Relaxed structures from a DFT study of interstitial O near the interface of amorphous HfO2 on amorphous InGaZn4O7

They can include metastable forms and reference structures, such as a clean host or a free molecule. Learned potentials proposed many of the starting structures, and made any amorphous part.

A periodic cell (Ga11Hf40In11O158Zn44, net moment 2 μB), relaxed in r2SCAN:
264
Lattice="11 0 0 0 11 0 0 0 26.5684" pbc="T T T"
O 4.373 8.6 0.136
O 10.954 7.115 0.561
O 2.923 6.472 0.659
In 1.542 2.504 0.793
O 6.759 8.954 0.925
O 9.72 9.495 0.896
Zn 0.161 10.79 1.03
Zn 7.342 7.098 1.121
O 6.173 5.535 1.32
Zn 5.905 1.784 1.421
O 1.316 4.454 1.428
Zn 2.846 8.357 1.462
O 1.845 9.951 1.517
O 5.183 10.967 1.535
In 7.985 10.5 1.585
O 10.893 1.584 1.987
Zn 4.426 6.018 1.962
Zn 3.332 0.039 2.14
Zn 10.172 7.935 2.185
O 7.822 1.439 2.29
O 2.658 1.854 2.44
Zn 5.538 9.13 2.529
O 5.442 3.215 2.607
Ga 9.328 2.355 2.738
O 8.928 4.122 2.656
Zn 6.954 4.357 2.684
O 8.432 7.249 2.783
O 4.233 7.79 2.874
Zn 1.478 5.155 3.178
O 3.459 5.402 3.591
O 0.134 6.494 3.641
O 7.058 9.95 3.583
Zn 1.004 1.825 3.681
In 3.752 3.204 3.725
O 10.268 9.162 3.919
O 4.002 10.565 3.999
In 9.066 5.703 4.111
Zn 5.797 0.234 4.374
O 1.728 3.511 4.411
O 9.976 1.866 4.485
Zn 8.223 8.688 4.46
O 7.122 4.867 4.612
Ga 3.616 7.022 4.607
O 2.198 8.345 4.566
Zn 10.153 10.934 4.715
Ga 0.415 7.94 4.764
O 5.029 2.044 5.03
O 1.287 0.296 5.079
Ga 2.748 10.022 5.157
Zn 6.381 3.343 5.439
O 8.296 7.191 5.667
O 5.063 7.368 5.699
Zn 1.065 4.677 5.887
O 10.069 4.954 5.853
Zn 9.578 3.056 6.074
Zn 6.549 6.133 6.074
O 8.914 10.382 6.105
O 2.403 6.089 6.221
O 6.023 10.829 6.374
Ga 1.195 1.342 6.633
O 0.11 7.924 6.575
O 7.786 2.406 6.709
Zn 5.378 8.969 6.736
Zn 4.689 1.284 6.765
O 5.373 4.491 6.838
Ga 7.702 0.489 6.934
O 0.473 2.989 6.904
O 3.301 9.484 6.875
In 9.486 6.565 7.323
O 2.863 1.125 7.4
Zn 3.737 5.293 7.426
Zn 10.216 9.557 7.377
Zn 2.011 7.671 7.527
O 0.109 0.3 7.705
O 7.647 5.52 7.944
O 6.367 8.342 8.342
In 6.611 3.643 8.377
O 5.258 2.011 8.486
Ga 2.673 10.451 8.463
O 7.717 0.267 8.748
Zn 0.653 3.88 8.696
O 10.7 5.564 8.736
O 2.622 4.141 8.814
O 3.515 6.911 8.787
O 9.419 8.388 8.765
O 1.464 9.084 8.834
Zn 3.327 2.354 9.181
Ga 0.246 0.923 9.445
Zn 4.658 8.358 9.449
Zn 5.754 0.547 9.632
In 6.746 6.455 9.573
O 4.209 10.246 9.583
O 2.048 0.758 9.831
O 10.715 2.604 9.822
In 7.73 9.347 9.812
O 5.348 4.893 9.964
In 10.965 8.945 10.329
Zn 8.287 1.357 10.423
O 7.401 3.129 10.372
In 3.286 5.515 10.364
O 10.109 10.884 10.398
Ga 10.286 5.907 10.471
O 8.43 6.119 10.86
O 6.083 7.982 10.854
O 4.084 2.083 10.998
O 0.546 7.1 11.081
O 6.923 10.988 11.099
Zn 5.596 3.339 11.285
O 8.954 8.878 11.535
In 3.322 10.97 11.522
Zn 8.395 4.281 11.659
O 10.405 4.553 11.741
Zn 10.793 2.636 11.786
O 1.565 9.786 11.939
O 2.285 4.578 11.978
O 3.699 6.912 12.021
Zn 2.048 7.947 12.212
O 9.095 1.625 12.288
Zn 9.424 10.646 12.274
Zn 2.765 2.652 12.377
Zn 8.244 7.37 12.513
O 4.723 9.728 12.546
Ga 5.16 7.942 12.563
Zn 6.364 10.783 12.944
O 1.036 1.829 12.998
O 5.191 3.978 13.062
Zn 0.6 5.444 13.052
O 3.743 0.936 13.427
Zn 3.584 5.144 13.38
O 6.514 7.02 13.435
O 8.152 4.124 13.585
Zn 1.065 10.888 13.728
O 6.557 1.6 13.773
O 9.516 6.683 13.836
O 1.333 7.125 13.82
Ga 8.272 2.284 13.852
O 10.189 10.06 13.956
Zn 6.398 5.046 14.108
Zn 10.66 8.165 14.273
O 7.166 9.624 14.332
O 2.985 3.226 14.35
Hf 4.827 2.268 14.647
O 10.963 4.289 14.631
Zn 4.083 10.277 14.61
O 4.539 8.291 14.764
O 2.211 9.774 14.901
Hf 1.192 2.736 15.009
O 3.445 5.837 15.112
O 9.309 1.57 15.193
Hf 9.278 5.282 15.284
Hf 2.551 7.675 15.447
Hf 8.729 10.343 15.445
Hf 6.517 7.902 15.515
O 7.283 5.974 15.648
O 0.964 0.917 15.674
O 5.263 3.854 15.886
O 4.747 0.749 16.018
O 0.489 8.35 16.061
O 8.582 8.409 16.133
O 8.207 3.81 16.228
O 7.499 0.53 16.535
O 1.97 3.373 16.806
O 1.908 6.302 16.923
Hf 1.356 10.287 16.879
Hf 3.385 4.921 16.964
O 5.283 6.573 16.998
O 10.124 10.25 17.011
O 9.837 5.993 17.074
O 5.955 9.134 17.053
Hf 8.725 2.125 17.176
O 2.957 8.841 17.161
Hf 6.584 4.741 17.355
Hf 10.235 7.913 17.574
Hf 5.812 0.13 17.659
O 1.977 0.71 18.141
O 10.241 3.447 18.094
Hf 4.505 8.016 18.182
O 10.162 1.004 18.273
O 7.23 2.887 18.304
O 4.818 4.287 18.385
Hf 0.998 2.363 18.494
O 0.604 9.179 18.63
O 7.681 5.857 18.73
O 3.133 6.352 18.67
O 7.439 0.271 19.003
O 8.837 8.594 18.952
O 4.694 9.953 18.975
O 5.107 1.543 19.215
Hf 9.544 5.103 19.195
O 2.221 3.849 19.33
O 0.139 6.649 19.254
Hf 9.254 10.572 19.559
O 5.6 7.455 19.856
Hf 4.168 3.317 20.031
Hf 1.735 5.658 20.22
Hf 7.161 2.015 20.292
Hf 7.639 7.659 20.292
O 8.594 3.645 20.383
O 0.552 2.008 20.474
Hf 1.105 8.9 20.496
Hf 4.36 0.04 20.584
O 2.399 10.406 20.67
O 8.941 1.148 20.785
O 10.857 4.653 20.813
O 8.897 6.355 20.987
O 2.584 7.559 20.969
O 10.785 10.357 21.014
O 3.326 1.764 21.124
O 5.875 3.462 21.084
O 3.528 4.969 21.291
O 8.276 9.521 21.252
O 6.149 0.558 21.46
Hf 9.953 2.753 21.569
Hf 4.675 7.345 21.708
Hf 1.571 0.874 21.855
O 4.726 9.442 21.856
O 10.927 7.9 22.029
O 6.702 7.953 22.183
O 1.344 5.787 22.4
Hf 10.135 5.896 22.535
O 7.839 2.53 22.673
O 5.744 5.868 22.673
Hf 6.602 10.007 22.68
O 1.622 3.033 22.85
Hf 9.936 9.837 22.88
O 10.804 1.119 22.981
Hf 6.497 4.042 22.979
O 1.405 9.678 22.976
Hf 2.84 4.477 23.183
O 10.244 3.907 23.251
O 3.633 7.369 23.431
Hf 1.586 7.635 23.384
O 8.247 5.458 23.507
O 8.29 10.861 23.541
O 4.588 3.42 23.611
O 2.53 0.833 23.705
O 8.872 8.219 23.763
Hf 7.091 7.075 24.121
O 5.709 0.597 24.255
Hf 0.401 2.473 24.519
O 10.981 6.73 24.489
O 6.098 8.911 24.511
Hf 7.728 1.463 24.64
O 2.458 5.653 24.826
O 10.71 9.745 24.82
Hf 4.069 1.812 24.856
O 7.115 3.527 24.985
Zn 9.056 4.143 24.951
Hf 1.812 10.4 24.958
O 9.484 2.081 25.189
O 2.113 8.4 25.235
O 5.596 6.111 25.284
O 2.337 2.935 25.425
Hf 3.895 7.139 25.487
O 10.918 4.132 25.749
Hf 9.861 8.098 25.653
O 3.63 0.006 25.821
O 8.189 7.018 25.926
O 0.839 0.895 26.022
Hf 5.544 10.161 26.083
O 7.266 0.373 26.319
Zn 5.865 4.378 26.284
O 5.01 2.609 26.423
Hf 1.074 5.651 26.378

A periodic cell (Ga11Hf40In11O158Zn44, charge -2), relaxed in r2SCAN:
264
Lattice="11 0 0 0 11 0 0 0 26.5684" pbc="T T T"
O 4.386 8.624 0.173
O 10.981 7.14 0.581
O 2.929 6.502 0.682
In 1.544 2.527 0.785
O 6.786 8.965 0.917
O 9.729 9.517 0.909
Zn 0.174 10.804 1.019
Zn 7.363 7.101 1.113
O 6.18 5.548 1.332
Zn 5.928 1.789 1.396
O 1.331 4.473 1.423
Zn 2.843 8.371 1.474
O 1.844 9.964 1.558
In 7.995 10.515 1.591
O 5.196 10.974 1.56
O 10.9 1.6 1.99
Zn 4.431 6.036 1.965
Zn 3.343 0.052 2.137
Zn 10.173 7.951 2.184
O 7.832 1.443 2.325
O 2.664 1.868 2.433
Zn 5.553 9.122 2.506
O 5.454 3.209 2.603
O 8.931 4.127 2.668
Zn 6.955 4.362 2.688
Ga 9.339 2.362 2.752
O 8.44 7.253 2.785
O 4.247 7.798 2.895
Zn 1.488 5.159 3.175
O 3.469 5.405 3.597
O 7.064 9.945 3.58
Zn 1.017 1.827 3.675
In 3.763 3.208 3.72
O 0.138 6.482 3.653
O 10.278 9.158 3.923
O 3.992 10.582 4.006
In 9.063 5.712 4.118
Zn 5.797 0.228 4.356
O 1.737 3.514 4.411
O 9.991 1.866 4.494
Zn 8.23 8.708 4.488
O 7.117 4.87 4.619
Ga 3.626 7.019 4.62
O 2.201 8.336 4.565
Zn 10.165 10.932 4.723
Ga 0.419 7.931 4.767
O 5.035 2.041 5.022
O 1.286 0.293 5.07
Ga 2.746 10.015 5.154
Zn 6.383 3.339 5.443
O 8.292 7.191 5.669
O 5.064 7.364 5.717
Zn 1.065 4.681 5.888
O 10.063 4.951 5.855
Zn 9.579 3.055 6.082
Zn 6.545 6.127 6.095
O 8.906 10.36 6.09
O 2.408 6.082 6.236
O 6.024 10.816 6.358
Ga 1.193 1.344 6.624
O 0.106 7.909 6.571
Zn 4.687 1.265 6.749
O 7.788 2.397 6.693
O 5.355 4.482 6.833
Zn 5.364 8.965 6.766
Ga 7.7 0.478 6.927
O 0.482 2.994 6.897
O 3.299 9.476 6.868
In 9.472 6.565 7.333
O 2.86 1.113 7.384
Zn 10.224 9.547 7.384
Zn 3.733 5.292 7.473
Zn 2.002 7.649 7.549
O 0.08 0.312 7.673
O 7.623 5.526 7.941
In 6.59 3.643 8.38
O 6.344 8.33 8.36
O 5.257 1.995 8.458
Ga 2.667 10.437 8.454
O 7.725 0.258 8.733
Zn 0.65 3.87 8.703
O 10.686 5.546 8.726
O 9.407 8.371 8.746
O 2.614 4.129 8.839
O 3.489 6.896 8.826
O 1.423 9.093 8.796
Zn 3.323 2.34 9.176
Ga 0.229 0.904 9.427
Zn 4.648 8.333 9.516
In 6.739 6.441 9.606
O 4.192 10.226 9.567
Zn 5.713 0.564 9.665
O 2.032 0.745 9.808
O 10.693 2.584 9.793
In 7.711 9.331 9.805
O 5.336 4.87 9.935
In 10.961 8.922 10.34
Zn 8.272 1.353 10.402
O 7.396 3.127 10.355
In 3.284 5.486 10.423
O 10.098 10.854 10.366
Ga 10.283 5.892 10.468
O 8.434 6.1 10.859
O 6.069 7.949 10.887
O 4.12 2.03 10.957
O 0.565 7.073 11.046
O 6.915 10.964 11.069
Zn 5.601 3.325 11.288
O 8.944 8.839 11.509
In 3.296 10.936 11.513
Zn 8.39 4.274 11.676
O 10.407 4.526 11.715
Zn 10.797 2.613 11.764
O 1.542 9.739 11.901
O 2.298 4.531 12.031
O 3.692 6.874 12.038
Zn 2.058 7.918 12.229
Zn 9.385 10.629 12.236
O 9.091 1.612 12.252
Zn 2.825 2.618 12.402
O 4.694 9.686 12.498
Zn 8.226 7.357 12.552
Ga 5.127 7.899 12.666
O 1.055 1.806 12.94
Zn 6.332 10.729 12.912
O 5.135 3.961 13.023
Zn 0.556 5.399 13.07
O 3.723 0.896 13.383
O 6.515 6.937 13.442
Zn 3.549 5.104 13.51
O 8.149 4.099 13.58
O 6.558 1.556 13.686
Zn 1.06 10.849 13.708
Ga 8.263 2.272 13.833
O 9.544 6.659 13.831
O 1.348 7.05 13.798
O 10.175 10.034 13.883
Zn 6.399 4.937 14.162
Zn 10.684 8.157 14.221
O 7.155 9.576 14.25
O 3.002 3.172 14.411
Hf 4.864 2.217 14.639
O 10.937 4.257 14.622
Zn 4.045 10.21 14.607
O 4.528 8.221 14.689
O 2.192 9.702 14.883
Hf 1.165 2.696 14.971
O 9.308 1.562 15.161
O 3.529 5.749 15.284
Hf 9.319 5.318 15.38
Hf 8.704 10.386 15.373
Hf 2.446 7.551 15.525
Hf 6.482 7.856 15.518
O 0.951 0.856 15.562
O 5.618 3.704 15.736
O 7.329 5.958 15.653
O 4.717 0.707 15.993
O 0.477 8.306 16.016
O 8.474 8.4 16.084
O 8.318 3.835 16.284
O 7.464 0.577 16.474
O 1.804 3.308 16.797
O 1.67 6.238 16.838
O 10.072 10.205 16.792
Hf 1.273 10.281 16.823
O 5.41 6.638 17.041
O 5.912 9.182 16.984
Hf 3.044 4.942 17.136
Hf 8.722 2.11 17.204
O 9.817 6.122 17.159
O 2.902 8.779 17.19
Hf 6.564 4.743 17.337
Hf 10.051 8.116 17.427
Hf 5.822 0.119 17.625
O 1.887 0.72 18.071
O 10.264 3.605 18.113
Hf 4.491 7.987 18.202
O 7.229 2.898 18.315
O 4.771 4.226 18.272
O 10.13 1.166 18.359
Hf 0.897 2.356 18.519
O 0.352 9.384 18.623
O 7.671 5.826 18.765
O 3.246 6.394 18.833
O 8.751 8.688 18.942
O 7.497 0.312 18.956
O 4.713 9.94 18.967
O 5.106 1.526 19.198
O 2.239 3.916 19.226
Hf 9.544 5.151 19.206
O 0.331 6.886 19.491
Hf 9.358 10.648 19.515
O 5.65 7.53 19.891
Hf 4.175 3.297 19.972
Hf 1.844 5.718 20.233
Hf 7.182 2.005 20.267
Hf 7.659 7.726 20.321
O 8.598 3.653 20.397
Hf 1.017 8.793 20.405
O 0.581 2.022 20.527
Hf 4.342 0.019 20.558
O 2.386 10.343 20.612
O 8.947 1.136 20.842
O 10.864 4.682 20.819
O 8.935 6.414 20.987
O 10.828 10.346 21.033
O 3.3 1.745 21.072
O 5.873 3.452 21.055
O 2.587 7.612 21.101
O 3.545 4.906 21.317
O 8.318 9.547 21.306
O 6.152 0.555 21.435
Hf 9.963 2.762 21.565
Hf 4.695 7.397 21.716
Hf 1.578 0.793 21.832
O 4.727 9.473 21.892
O 10.922 7.943 22.089
O 6.714 7.997 22.219
O 1.37 5.804 22.432
Hf 10.183 5.903 22.501
O 7.839 2.54 22.701
O 5.772 5.892 22.667
Hf 6.62 10.05 22.691
O 1.637 3.048 22.879
Hf 6.499 4.056 22.943
Hf 9.936 9.877 22.881
O 10.826 1.095 23.006
O 1.446 9.721 23.001
Hf 2.854 4.481 23.196
O 10.258 3.903 23.254
Hf 1.635 7.679 23.356
O 8.284 5.49 23.487
O 3.682 7.382 23.463
O 4.617 3.427 23.616
O 8.293 10.889 23.588
O 2.565 0.844 23.693
O 8.87 8.261 23.808
Hf 7.118 7.09 24.123
O 5.722 0.609 24.259
Hf 0.416 2.483 24.506
O 0.026 6.753 24.51
O 6.103 8.925 24.54
Hf 7.734 1.509 24.649
Hf 4.08 1.822 24.847
O 10.735 9.761 24.837
Zn 9.075 4.181 24.931
O 2.511 5.657 24.861
O 7.131 3.577 24.979
Hf 1.826 10.418 24.951
O 9.493 2.106 25.202
O 2.15 8.427 25.233
O 5.62 6.14 25.302
O 2.356 2.938 25.429
Hf 3.919 7.163 25.501
Hf 9.889 8.107 25.644
O 10.943 4.149 25.749
O 3.645 0.027 25.838
O 8.225 7 25.936
O 0.853 0.913 26.032
Hf 5.556 10.177 26.084
Zn 5.876 4.4 26.273
O 7.246 0.43 26.354
O 5.028 2.63 26.417
Hf 1.09 5.679 26.364

A periodic cell (Ga11Hf40In11O158Zn44, charge +1, net moment 1 μB), relaxed in r2SCAN:
264
Lattice="11 0 0 0 11 0 0 0 26.5684" pbc="T T T"
O 4.361 8.616 0.164
O 10.937 7.109 0.539
O 2.929 6.478 0.678
In 1.46 2.484 0.849
O 9.712 9.489 0.839
O 6.765 8.964 0.904
Zn 0.171 10.757 1.05
Zn 7.333 7.102 1.104
O 6.17 5.542 1.315
Zn 5.898 1.783 1.418
O 1.279 4.45 1.484
Zn 2.843 8.355 1.484
O 5.151 10.972 1.529
O 1.837 9.939 1.589
In 7.989 10.505 1.566
O 10.858 1.548 2.021
Zn 4.421 6.009 1.967
Zn 3.318 0.043 2.184
Zn 10.173 7.925 2.163
O 7.799 1.428 2.31
O 2.624 1.848 2.481
Zn 5.537 9.132 2.499
O 5.408 3.228 2.578
O 8.909 4.112 2.656
Zn 6.934 4.355 2.68
Ga 9.302 2.347 2.762
O 8.431 7.245 2.768
O 4.25 7.788 2.886
Zn 1.476 5.156 3.226
O 3.455 5.404 3.611
O 0.123 6.499 3.643
O 7.054 9.944 3.569
Zn 0.987 1.827 3.719
In 3.742 3.2 3.733
O 10.259 9.161 3.897
O 4.003 10.571 4.032
In 9.066 5.692 4.099
Zn 5.806 0.233 4.368
Zn 8.211 8.653 4.404
O 9.964 1.87 4.506
O 1.729 3.506 4.455
O 7.114 4.87 4.608
Ga 3.63 7.034 4.598
O 2.198 8.338 4.575
Zn 10.144 10.929 4.695
Ga 0.409 7.948 4.756
O 5.046 2.049 5.025
O 1.268 0.282 5.1
Ga 2.737 10.018 5.17
Zn 6.38 3.354 5.447
O 8.297 7.187 5.653
O 5.057 7.363 5.718
Zn 1.065 4.668 5.925
O 10.071 4.948 5.85
Zn 9.575 3.059 6.089
Zn 6.551 6.135 6.069
O 8.928 10.409 6.112
O 2.388 6.082 6.263
O 6.027 10.838 6.381
O 0.109 7.936 6.571
Ga 1.192 1.333 6.65
O 7.782 2.418 6.729
Zn 5.39 8.98 6.71
Zn 4.688 1.296 6.758
Ga 7.707 0.503 6.926
O 0.457 2.971 6.946
O 5.379 4.495 6.859
O 3.289 9.466 6.888
In 9.496 6.556 7.299
O 2.871 1.119 7.393
Zn 3.74 5.296 7.439
Zn 10.209 9.562 7.355
Zn 2.023 7.665 7.529
O 0.162 0.261 7.751
O 7.666 5.51 7.947
O 6.383 8.34 8.318
In 6.618 3.638 8.387
O 5.256 2.012 8.499
Ga 2.675 10.445 8.463
O 7.737 0.27 8.745
Zn 0.671 3.862 8.73
O 10.692 5.539 8.731
O 9.424 8.375 8.745
O 3.54 6.888 8.821
O 2.634 4.141 8.854
O 1.514 9.04 8.893
Zn 3.344 2.354 9.186
Zn 4.663 8.362 9.397
Ga 0.277 0.914 9.481
Zn 5.81 0.524 9.578
In 6.758 6.452 9.556
O 4.246 10.257 9.558
O 2.088 0.77 9.83
In 7.731 9.336 9.781
O 10.772 2.592 9.906
O 5.383 4.888 9.999
In 10.935 8.903 10.294
Zn 8.309 1.371 10.425
O 7.399 3.118 10.389
In 3.338 5.486 10.402
O 10.132 10.861 10.408
Ga 10.257 5.869 10.452
O 6.098 7.993 10.819
O 8.422 6.107 10.874
O 4.064 2.139 11.044
O 0.53 7.061 11.106
O 6.952 10.991 11.099
Zn 5.604 3.359 11.334
In 3.403 0.031 11.484
O 8.942 8.84 11.496
Zn 8.401 4.265 11.662
O 10.414 4.554 11.777
Zn 10.821 2.635 11.879
O 1.637 9.845 11.875
O 2.313 4.606 12.048
O 3.734 6.901 12.053
Zn 2.156 8.027 12.065
Zn 9.341 10.623 12.226
O 9.116 1.627 12.304
Zn 2.774 2.678 12.46
Zn 8.262 7.361 12.537
Ga 5.195 7.972 12.49
O 4.718 9.744 12.528
Zn 0.683 5.661 12.854
Zn 6.355 10.803 12.936
O 5.144 4.028 13.116
O 1.044 1.806 13.173
O 6.482 7.045 13.449
O 3.787 0.973 13.453
Zn 1.026 10.814 13.52
O 8.102 4.135 13.572
Zn 3.526 5.167 13.555
O 1.403 7.358 13.712
O 6.574 1.618 13.784
Ga 8.294 2.307 13.865
O 9.524 6.692 13.874
O 10.195 10.027 13.859
Zn 6.421 5.084 14.072
Zn 10.693 8.165 14.326
O 7.146 9.609 14.28
O 3.019 3.246 14.434
Hf 4.872 2.292 14.683
O 10.46 3.709 14.731
O 0.479 4.821 14.721
Zn 4.045 10.374 14.655
O 4.465 8.396 14.769
O 2.065 9.997 14.981
Hf 1.238 2.764 15.136
O 9.282 1.494 15.194
O 3.133 5.911 15.322
Hf 9.243 5.324 15.361
Hf 2.558 7.841 15.359
Hf 8.717 10.373 15.363
Hf 6.487 7.909 15.522
O 7.287 5.963 15.653
O 5.215 3.898 15.941
O 4.756 0.787 16.061
O 8.45 8.384 16.113
O 0.629 8.014 16.155
O 8.186 3.788 16.26
O 1.011 1.24 16.376
O 7.517 0.477 16.571
O 10.243 10.052 16.593
O 1.95 3.556 16.89
Hf 3.502 4.86 17.046
O 5.282 6.561 16.987
O 5.87 9.119 17.03
Hf 1.256 10.25 16.952
O 9.803 6.057 17.142
Hf 8.725 2.077 17.235
O 2.869 8.826 17.186
Hf 6.625 4.712 17.406
Hf 10.05 8.059 17.461
Hf 5.83 0.106 17.701
O 10.272 3.547 18.082
Hf 4.444 7.961 18.194
O 2.079 0.602 18.336
O 10.117 1.047 18.34
O 7.23 2.865 18.339
Hf 0.891 2.367 18.449
O 2.966 6.281 18.355
O 4.867 4.253 18.461
O 0.295 9.389 18.645
O 7.663 5.848 18.752
O 8.72 8.678 18.916
O 7.449 0.3 19.038
O 4.71 9.901 18.973
O 5.065 1.512 19.22
Hf 9.541 5.145 19.226
O 2.228 3.779 19.366
O 0.254 6.862 19.354
Hf 9.311 10.625 19.595
O 5.592 7.43 19.827
Hf 4.14 3.25 20.083
Hf 1.799 5.661 20.14
Hf 7.618 7.707 20.308
Hf 7.168 2.003 20.353
O 8.626 3.646 20.37
Hf 1.011 8.746 20.398
O 2.329 10.361 20.448
O 0.578 1.992 20.467
Hf 4.322 10.988 20.564
O 2.693 7.598 20.669
O 10.902 4.69 20.764
O 8.94 1.126 20.88
O 8.936 6.416 20.952
O 5.854 3.437 21.111
O 10.835 10.341 21.055
O 3.302 1.68 21.187
O 3.576 5.06 21.201
O 8.303 9.517 21.284
O 6.116 0.529 21.448
Hf 9.995 2.748 21.561
Hf 4.646 7.36 21.674
Hf 1.537 0.737 21.81
O 4.643 9.45 21.887
O 10.906 7.984 22.067
O 6.653 7.999 22.167
O 1.372 5.937 22.325
Hf 10.17 5.9 22.506
O 7.806 2.536 22.66
O 5.727 5.888 22.654
Hf 6.515 10.048 22.744
Hf 9.818 9.862 22.835
O 10.818 1.171 22.93
O 1.668 9.718 22.924
O 1.712 3.278 22.955
Hf 6.508 4.069 22.985
O 10.266 3.936 23.209
Hf 2.941 4.7 23.158
O 3.537 7.246 23.369
Hf 1.513 7.722 23.448
O 8.244 5.484 23.453
O 4.596 3.484 23.638
O 8.231 10.88 23.563
O 2.338 1.006 23.755
O 8.794 8.262 23.779
Hf 7.065 7.075 24.102
O 5.686 0.579 24.233
Hf 0.515 2.478 24.481
O 10.933 6.718 24.466
O 5.995 8.879 24.519
Hf 7.728 1.508 24.66
O 10.787 9.641 24.676
Hf 4.033 1.884 24.854
Zn 9.109 4.136 24.915
O 2.438 5.662 24.889
O 7.157 3.573 24.98
Hf 1.823 10.44 24.951
O 9.52 2.08 25.099
O 5.564 6.111 25.266
O 2.141 8.429 25.258
Hf 3.878 7.166 25.491
O 2.365 2.901 25.587
Hf 9.83 8.091 25.632
O 10.951 4.101 25.744
O 3.623 0.023 25.764
O 8.17 6.993 25.905
O 0.799 0.853 26.037
Hf 5.521 10.18 26.08
O 7.249 0.396 26.32
Zn 5.88 4.395 26.274
O 5.083 2.595 26.377
Hf 1.072 5.62 26.425
